Relaxed structures from a DFT study of gaseous MoCl5(AsH3); name: (arsine)pentachloromolybdenum

They can include metastable forms and fragments. An ion may have rearranged or come apart. Learned potentials proposed many of the starting structures.

The neutral form of MoCl5(AsH3) (1 As, 5 Cl, 3 H and 1 Mo atoms, doublet), relaxed in ωB97X-D3(BJ):
10
pbc="F F F"
Mo -0.916 -0.471 -0.622
Cl -2.722 -1.088 -1.739
Cl 0.742 -1.772 -1.507
Cl -0.189 1.223 -2.004
Cl -1.896 1.107 0.754
Cl -0.921 -1.913 1.158
As 1.101 0.524 0.73
H 1.122 0.244 2.201
H 1.189 2.016 0.701
H 2.491 0.13 0.329

The cation of MoCl5(AsH3) (1 As, 5 Cl, 3 H and 1 Mo atoms, charge +1, triplet), relaxed in ωB97X-D3(BJ):
10
pbc="F F F"
Mo -0.802 -1.392 -1.494
Cl -2.869 -0.637 -1.579
Cl -0.473 -3.261 -2.595
Cl 0.63 0.223 -2.102
Cl -1.049 1.836 0.896
Cl -0.234 -1.658 0.679
As 0.872 1.291 1.448
H 0.806 0.391 2.629
H 1.574 2.55 1.832
H 1.546 0.656 0.285

The anion of MoCl5(AsH3) (1 As, 5 Cl, 3 H and 1 Mo atoms, charge -1, triplet), relaxed in ωB97X-D3(BJ):
10
pbc="F F F"
Mo -0.932 -0.55 -0.446
Cl -2.764 -1.456 -1.472
Cl 0.62 -2.062 -1.456
Cl -0.282 1.07 -2.024
Cl -2.189 1.117 0.722
Cl -0.742 -1.767 1.526
As 1.144 0.646 0.598
H 1.652 0.315 1.978
H 1.055 2.138 0.73
H 2.439 0.549 -0.157

The neutral form of MoCl4(AsH3) (1 As, 4 Cl, 3 H and 1 Mo atoms, triplet), relaxed in ωB97X-D3(BJ):
9
pbc="F F F"
Mo -0.09 -0.887 0.867
Cl -0.156 0.888 2.255
Cl -0.243 -2.515 2.457
Cl -1.962 -1.413 -0.272
Cl 1.899 -1.51 0.008
As 0.099 0.984 -0.961
H 0.201 0.557 -2.395
H -1.018 1.978 -1.073
H 1.27 1.918 -0.887

The cation of MoCl4(AsH3) (1 As, 4 Cl, 3 H and 1 Mo atoms, charge +1, doublet), relaxed in ωB97X-D3(BJ):
9
pbc="F F F"
Mo -0.262 -0.977 0.735
Cl -0.301 0.544 2.305
Cl -0.556 -2.779 1.978
Cl -2.156 -0.976 -0.354
Cl 1.628 -1.671 -0.157
As 0.299 1.092 -0.837
H 0.427 0.768 -2.291
H -0.676 2.226 -0.837
H 1.596 1.774 -0.542

The anion of MoCl4(AsH3) (1 As, 4 Cl, 3 H and 1 Mo atoms, charge -1, quartet), relaxed in ωB97X-D3(BJ):
9
pbc="F F F"
Mo -0.006 -0.862 0.906
Cl -0.79 0.959 2.267
Cl 0.159 -2.39 2.685
Cl -1.937 -1.319 -0.329
Cl 1.646 -1.954 -0.457
As 0.202 0.996 -0.88
H 0.3 0.593 -2.325
H -0.918 1.992 -0.994
H 1.345 1.984 -0.874
